Relaxed structures from a DFT study of an O vacancy near the interface of amorphous Al2O3 on β-Ga2O3(-201)

They can include metastable forms and reference structures, such as a clean host or a free molecule. Learned potentials proposed many of the starting structures, and made any amorphous part.

A periodic cell (Al96Ga120O323, charge +2), relaxed in HSE06:
539
Lattice="10.9108 10.5813 0 -10.2616 10.5813 0 0 0 25.3893" pbc="T T T"
Ga 3.61 6.97 0.036
Al 0.732 20.464 0.036
Ga -4.692 8.734 0.133
Ga 5.973 8.706 0.135
Al 0.528 9.994 0.089
Ga 3.957 17.28 0.223
Ga -0.374 12.904 0.333
Ga 8.061 10.719 0.363
Ga 2 14.866 0.411
Ga -0.777 2.099 0.474
Ga -2.425 10.81 0.615
O 5.36 6.95 0.702
O -5.191 7.004 0.796
O 3.675 15.479 0.825
O -2.969 9.112 0.943
O 0.871 2.77 1.023
O 0.29 5.674 1.043
O 7.584 9.069 1.038
O -2.248 6.229 1.113
O 4.762 9.963 1.093
O 1.301 13.306 1.081
O 0.672 16.104 1.07
O -1.927 3.406 1.222
O -5.883 9.967 1.159
O 9.841 10.98 1.201
O -0.652 11.096 1.189
O 4.202 12.52 1.228
O -4.162 14.589 1.19
O 6.473 14.657 1.195
O -1.94 16.679 1.151
O 2.596 7.759 1.301
O -0.106 8.558 1.316
O -8.789 10.46 1.323
O 1.857 10.48 1.333
O -3.657 12.044 1.321
O 6.96 12.03 1.276
O -6.409 12.531 1.257
O 2.887 18.297 1.303
O 0.191 19.061 1.326
O -1.541 13.971 1.364
Ga -3.888 16.484 1.948
Ga -4.205 5.928 2.021
Ga 4.636 14.378 2.085
Ga 0.999 7.24 2.221
Ga -1.937 8.057 2.185
Ga -7.439 9.291 2.207
Ga 3.213 9.325 2.196
Ga -8.261 12.242 2.177
Ga 2.389 12.226 2.232
Ga 1.322 17.763 2.245
Ga -1.606 18.623 2.212
Ga -5.863 14.188 2.297
Ga -1.261 5.01 2.36
Ga 5.382 11.396 2.414
Ga -5.252 11.321 2.452
Ga -3.002 13.482 2.531
Ga 7.535 13.514 2.497
Ga -0.947 15.545 2.487
Ga 0.242 10.136 2.668
Ga 0.551 20.7 2.658
O 4.781 5.335 2.97
O 2.691 3.276 3.083
O -3.516 7.402 3.122
O 7.044 7.352 3.101
O 5.218 15.925 3.138
O -0.745 6.762 3.24
O 3.06 13.821 3.154
O -2.923 4.663 3.323
O -6.996 11.013 3.312
O 3.633 10.992 3.297
O 5.799 13.124 3.344
O -0.427 17.304 3.263
O 0.568 1.149 3.423
O 2.025 6.058 3.367
O -6.342 8.205 3.442
O 4.27 8.196 3.413
O 1.468 8.866 3.421
O -1.377 9.491 3.421
O -4.772 13.072 3.418
O -2.651 15.204 3.376
O 2.352 16.626 3.431
O 1.782 19.441 3.424
O -0.134 3.961 3.466
O 9.222 9.46 3.464
O -4.144 10.244 3.513
O 6.437 10.259 3.501
O 0.936 11.692 3.484
O 0.213 14.514 3.547
O -1.944 12.338 3.605
O 8.632 12.373 3.557
Ga 3.714 6.528 3.943
Ga 1.57 4.409 4.022
Ga -4.641 8.534 4.044
Ga 5.965 8.543 4.02
Ga 4.06 17.094 3.977
Ga -0.62 2.319 4.148
Ga 8.09 10.715 4.149
Ga 1.939 14.95 4.066
Ga -2.499 10.689 4.202
Ga -0.269 12.857 4.178
Ga -0.848 6.893 5.12
Ga -0.52 17.462 5.15
Ga -3.029 4.781 5.188
Ga -7.086 11.099 5.177
Ga 3.515 11.11 5.165
Ga 5.693 13.237 5.21
Ga -2.707 15.343 5.237
Ga 1.374 8.962 5.27
Ga -4.871 13.191 5.307
Ga 1.695 19.535 5.276
O -1.322 5.21 5.697
O 0.843 7.275 5.71
O 3.068 9.433 5.735
O -5.374 11.5 5.731
O 5.219 11.542 5.708
O 7.402 13.671 5.719
O -1.001 15.78 5.72
O 1.166 17.854 5.732
O 3.65 6.596 5.839
O -7.526 9.427 5.755
O -3.169 13.647 5.764
O 1.476 4.489 5.889
O -4.178 5.962 5.945
O -4.732 8.701 5.915
O 5.854 8.706 5.894
O -6.043 14.418 5.938
O 1.804 15.064 5.93
O -3.868 16.539 5.94
O 3.976 17.185 5.875
O -1.667 18.638 5.949
O -0.724 2.409 5.985
O -1.984 8.063 5.952
O 0.196 10.171 5.992
O -2.585 10.838 6.024
O 8.004 10.855 5.987
O -8.214 12.301 5.961
O 2.382 12.295 5.976
O -0.395 12.97 6.015
O 4.542 14.424 5.956
O 0.521 20.759 5.977
Ga 4.836 5.389 6.946
Ga 1.884 6.239 6.945
Ga 4.092 8.363 6.945
Ga 5.172 15.966 6.95
Ga 0.489 1.145 6.989
Ga 2.658 3.262 6.965
Ga -0.315 4.156 6.985
Ga -3.536 7.484 6.968
Ga 7.04 7.493 6.961
Ga -6.499 8.35 6.963
Ga -1.357 9.585 7.009
Ga 9.22 9.598 6.983
Ga -4.338 10.468 7.017
Ga 6.249 10.494 6.98
Ga 0.827 11.717 7.004
Ga 8.417 12.623 7.014
Ga 2.996 13.837 6.983
Ga 0.023 14.726 7.004
Ga 2.215 16.814 6.967
Ga -2.152 12.606 7.056
O 2.511 7.79 7.928
O 2.831 18.37 7.949
O 0.908 2.917 7.984
O -1.871 3.588 7.996
O 3.088 5.029 7.971
O 0.337 5.671 7.98
O -5.315 7.122 7.982
O 5.261 7.127 7.968
O -3.131 9.227 8.008
O 7.45 9.24 7.985
O -5.888 9.89 7.991
O 4.705 9.902 7.967
O -0.95 11.358 8.024
O 9.633 11.375 7.996
O -3.739 12.039 8.001
O 6.857 12.045 7.988
O 1.237 13.485 8.004
O -1.541 14.165 8.017
O 3.417 15.607 7.992
O 0.656 16.253 7.993
O -2.499 6.423 8.214
O -0.311 8.518 8.222
O -8.726 10.649 8.208
O 1.868 10.639 8.219
O -6.545 12.773 8.191
O 4.044 12.771 8.21
O -4.376 14.899 8.199
O 6.215 14.902 8.209
O -2.186 17.005 8.205
O 0.002 19.109 8.206
Ga -3.018 4.767 8.811
Ga -0.811 6.849 8.803
Ga 1.382 8.959 8.786
Ga -7.035 11.096 8.767
Ga 3.561 11.091 8.772
Ga -4.876 13.236 8.803
Ga 5.719 13.235 8.797
Ga -2.699 15.35 8.81
Ga -0.496 17.439 8.791
Ga 1.694 19.551 8.775
Ga 5.175 7.248 9.846
Ga 0.796 3.042 9.854
Ga 2.984 5.148 9.855
Ga -5.407 7.243 9.855
Ga -3.228 9.351 9.879
Ga 7.354 9.359 9.856
Ga -1.054 11.479 9.888
Ga 9.528 11.489 9.861
Ga 1.123 13.616 9.869
Ga 3.311 15.725 9.867
O 0.317 1.353 10.393
O 2.501 3.462 10.388
O 4.679 5.576 10.416
O -3.716 7.671 10.425
O 6.868 7.677 10.408
O -1.535 9.793 10.421
O 9.048 9.803 10.4
O 0.645 11.927 10.41
O 2.825 14.041 10.405
O 5.005 16.156 10.43
O -0.362 4.233 10.63
O -6.569 8.429 10.628
O 4.013 8.432 10.62
O 1.266 9.081 10.641
O -4.388 10.563 10.623
O 6.196 10.565 10.613
O -7.132 11.216 10.624
O 3.455 11.21 10.629
O -2.215 12.682 10.644
O 8.373 12.687 10.634
O -0.038 14.808 10.639
O 1.588 19.667 10.63
O -3.107 4.887 10.674
O 1.836 6.333 10.665
O -0.909 6.981 10.666
O -4.962 13.347 10.658
O 5.627 13.347 10.657
O -2.786 15.467 10.672
O 2.161 16.912 10.668
O -0.589 17.565 10.653
Ga -5.938 9.978 11.626
Ga 4.649 9.978 11.625
Ga -8.904 10.86 11.628
Ga 1.687 10.854 11.64
Ga 6.814 12.104 11.644
Ga -1.912 3.651 11.656
Ga 0.266 5.758 11.687
Ga -2.69 6.623 11.722
Ga 2.464 7.866 11.668
Ga -0.492 8.726 11.681
Ga -3.774 12.103 11.654
Ga -6.725 12.99 11.666
Ga 3.864 12.988 11.671
Ga -1.589 14.231 11.661
Ga -4.558 15.108 11.712
Ga 6.029 15.106 11.716
Ga 0.589 16.34 11.681
Ga -2.367 17.209 11.709
Ga 2.786 18.448 11.662
Ga -0.172 19.315 11.662
O 0.123 10.286 12.629
O -8.277 12.394 12.628
O 2.314 12.389 12.636
O -1.735 18.759 12.647
O 0.444 20.873 12.614
O -4.262 6.065 12.704
O -2.058 8.172 12.666
O -7.704 9.611 12.663
O 2.884 9.606 12.674
O -5.524 11.753 12.717
O 5.066 11.751 12.716
O -3.328 13.876 12.739
O 7.263 13.876 12.737
O -6.133 14.541 12.653
O 4.454 14.538 12.662
O -3.938 16.651 12.693
O -0.867 2.582 12.838
O -1.462 5.408 12.776
O 0.692 7.533 12.795
O -4.898 8.912 12.842
O 5.687 8.91 12.834
O -2.736 11.024 12.849
O 7.852 11.028 12.836
O -0.545 13.155 12.839
O -1.137 15.996 12.767
O 1.013 18.118 12.777
O 1.305 4.675 12.852
O 1.626 15.257 12.857
O 3.471 6.842 12.954
O 3.791 17.423 12.953
Ga 9.548 11.484 13.348
Ga 0.826 3.001 13.395
Ga -3.215 9.349 13.423
Ga 7.372 9.353 13.407
Ga -1.039 11.478 13.357
Ga 1.15 13.579 13.39
Ga 2.972 5.147 13.453
Ga -5.423 7.271 13.464
Ga 5.168 7.271 13.466
Ga 3.294 15.728 13.458
Al -7.78 9.731 14.431
Al 2.809 9.725 14.444
Al -5.576 11.783 14.52
Al 5.011 11.784 14.518
Al -3.359 13.95 14.537
Al 7.224 13.952 14.532
Al -1.434 5.48 14.599
Al 0.581 7.631 14.613
Al -1.104 16.069 14.59
Al 0.898 18.22 14.589
O -6.123 10.146 14.944
O 4.466 10.148 14.947
O -3.948 12.329 15.006
O 6.639 12.334 15.004
O -2.033 3.863 15.094
O 0.2 5.961 15.116
O -8.953 10.821 15.142
O -1.7 14.45 15.069
O 0.529 16.554 15.111
O 2.5 18.816 15.148
O 0.755 2.914 15.226
O 2.181 8.232 15.171
O 7.284 9.487 15.248
O 1.638 10.82 15.153
O -1.16 11.546 15.197
O 9.422 11.563 15.185
O 1.072 13.478 15.218
O -4.58 15.097 15.216
O 5.999 15.095 15.208
O 2.892 5.024 15.259
O -2.563 6.66 15.32
O -5.233 7.366 15.309
O 5.36 7.368 15.311
O -3.296 9.476 15.27
O 3.215 15.614 15.267
O -2.228 17.248 15.312
O -0.584 8.741 15.423
O -6.717 12.879 15.363
O 3.867 12.879 15.36
O -0.26 19.333 15.388
Al -4.147 6.052 15.907
Al -3.807 16.641 15.909
Al -8.391 12.285 16.002
Al 2.201 12.292 16.003
Al 7.654 11.24 16.105
Al -2.932 11.252 16.127
Al -6.181 14.467 16.102
Al 4.397 14.467 16.101
Al -0.923 2.722 16.225
Al -5.009 9.045 16.164
Al 5.589 9.049 16.162
Al -0.057 10.349 16.172
Al 10.506 10.349 16.168
Al -0.603 13.309 16.206
Al 1.383 5.13 16.432
Al -2.124 8.269 16.412
Al 8.482 8.288 16.41
Al 1.703 15.74 16.443
Al 2.675 18.889 16.945
Al 2.369 8.305 16.98
O 0.124 1.365 17.12
O -4.603 10.693 17.068
O 6.001 10.704 17.059
O 0.447 11.952 17.137
O -2.268 12.846 17.059
O 8.32 12.809 17.098
O -0.071 4.163 17.203
O 8.751 10.199 17.227
O 0.24 14.751 17.179
O 1.513 6.77 17.324
O -3.828 8.062 17.342
O 6.786 8.08 17.328
O -6.627 9.04 17.257
O 3.981 9.049 17.264
O -1.854 10.214 17.271
O 1.849 17.363 17.345
O 2.693 4.186 17.434
O -3.671 5.228 17.388
O 1.076 9.463 17.445
O 2.986 14.75 17.435
O -3.326 15.828 17.39
O 1.373 20.025 17.448
O -7.646 11.608 17.541
O 2.956 11.618 17.554
O -1.279 7.144 17.693
O -5.142 14.073 17.681
O 5.422 14.08 17.672
O -0.93 17.769 17.695
Al -6.159 10.716 17.902
Al 4.453 10.728 17.905
Al -3.268 13.981 18.077
Al 7.306 13.979 18.083
Al -9.17 10.993 18.27
Al 1.436 11.005 18.267
Al -2.043 16.528 18.341
Al -2.406 5.931 18.35
Al 0.32 7.333 18.627
Al 3.844 4.112 18.729
Al 4.142 14.682 18.726
Al 0.663 18.011 18.681
Al -2.473 11.087 18.838
Al 8.152 11.162 18.794
Al -0.346 4.124 18.935
Al -0.039 14.696 18.901
O -2.101 4.268 18.975
O -1.787 14.84 18.972
Al -3.985 8.244 19.108
Al 6.693 8.291 19.092
O -3.606 12.475 19.169
O 6.964 12.518 19.186
O 0.195 5.739 19.598
O 2.214 7.913 19.555
O 0.453 16.322 19.553
O 2.413 18.476 19.631
O 4.239 5.556 19.66
O -3.118 6.788 19.718
O -5.686 8.326 19.718
O 5 8.345 19.714
O -3.041 9.589 19.71
O 7.576 9.667 19.692
O -5.894 11.024 19.661
O 4.717 11.044 19.659
O 4.507 16.129 19.663
O -2.741 17.396 19.71
O -0.23 8.543 19.825
O 0.484 2.908 19.895
O -9.093 10.746 19.938
O 9.481 11.307 19.898
O 0.753 13.454 19.883
O 0.033 19.172 19.922
O 1.411 10.764 19.953
O -1.174 11.186 20.027
O -6.753 13.546 20.034
O 3.817 13.524 20.031
Al 3.695 7.175 20.095
Al 3.912 17.734 20.102
Al -5.025 12.644 20.267
Al 5.569 12.667 20.305
Al 1.32 9.049 20.705
Al -1.489 9.477 20.753
Al -6.234 9.709 20.771
Al 4.476 9.72 20.766
Al 2.257 13.634 20.824
Al 1.54 19.691 20.832
Al -0.031 1.29 20.895
Al 1.955 3.102 20.854
Al 9.064 9.638 20.857
Al 0.243 11.887 20.895
O -4.383 14.283 20.965
O 6.177 14.319 21.003
Al 5.087 5.282 21.325
Al 5.351 15.875 21.338
Al 0.667 16.377 21.294
Al 0.392 5.872 21.363
Al -2.611 6.478 21.393
Al -2.239 17.08 21.375
O 2.948 9.462 21.69
O 2.006 15.22 21.668
O 1.714 4.689 21.772
O -1.309 5.28 21.827
O -6.554 6.83 21.797
O 4.138 6.857 21.793
O -7.72 9.415 21.765
O -1.007 15.789 21.838
O 1.584 1.793 21.92
O -1.961 8.05 21.854
O -1.626 18.626 21.925
O 0.341 20.841 21.917
O 0.932 7.432 21.964
O 0.008 9.946 21.999
O -4.815 12.055 21.968
O 5.755 12.096 22.006
O 1.819 12.39 21.957
O 1.204 17.873 22.008
O -4.206 6.276 22.062
O -5.135 9.325 22.085
O 5.562 9.349 22.094
O -3.811 16.818 22.069
O -1.027 2.259 22.302
O 8.158 10.582 22.309
O -0.838 12.714 22.253
O -2.518 10.349 22.6
O 4.37 4.381 22.744
Al -5.207 7.637 22.809
Al 5.514 7.655 22.783
Al -4.219 10.634 22.802
Al 6.507 10.682 22.75
Al -4.602 13.698 22.753
Al 6.022 13.764 22.799
O 4.652 15.003 22.797
Al -1.584 3.817 22.926
Al -1.372 14.305 22.895
Al 2.767 4.656 23.247
Al 0.227 8.445 23.209
Al 9.591 11.239 23.219
Al 3.001 15.355 23.161
Al -1.07 11.255 23.323
Al 3.094 9.477 23.475
O -3.046 14.252 23.534
O -3.269 3.785 23.553
Al -2.256 8.586 23.553
Al -7.548 9.376 23.552
Al -8.577 12.205 23.635
Al 2.066 12.328 23.683
Al 1.252 17.916 23.734
Al -1.661 18.86 23.668
O -3.832 8.013 23.968
O 6.886 7.976 23.995
O 2.078 3.269 24.11
O -0.954 7.302 24.055
O 4.226 8.22 24.113
O -7.257 11.071 24.106
O 3.421 11.17 24.063
O 2.403 14.002 24.138
O -6.422 8.118 24.183
O 1.538 9.078 24.221
O 2.461 16.681 24.229
O -0.45 17.588 24.238
O -0.973 9.686 24.329
O 1.793 19.495 24.27
O 0.214 0.966 24.384
O -0.6 4.467 24.353
O 9.371 9.708 24.403
O 0.55 11.684 24.374
O -5.003 12.999 24.411
O 5.718 13.047 24.436
O -0.513 14.683 24.421
O -4.548 10.493 24.531
O 6.241 10.524 24.518
O 2.553 5.63 24.711
O -2.052 12.179 24.716
O 8.611 12.242 24.674
Al -5.853 11.586 25.145
Al 4.858 11.626 25.134
Al -1.037 6.02 25.198
Al -3.47 13.453 25.189
Al 7.26 13.552 25.213
Al -0.724 16.213 25.303
Ga 1.131 4.303 25.386
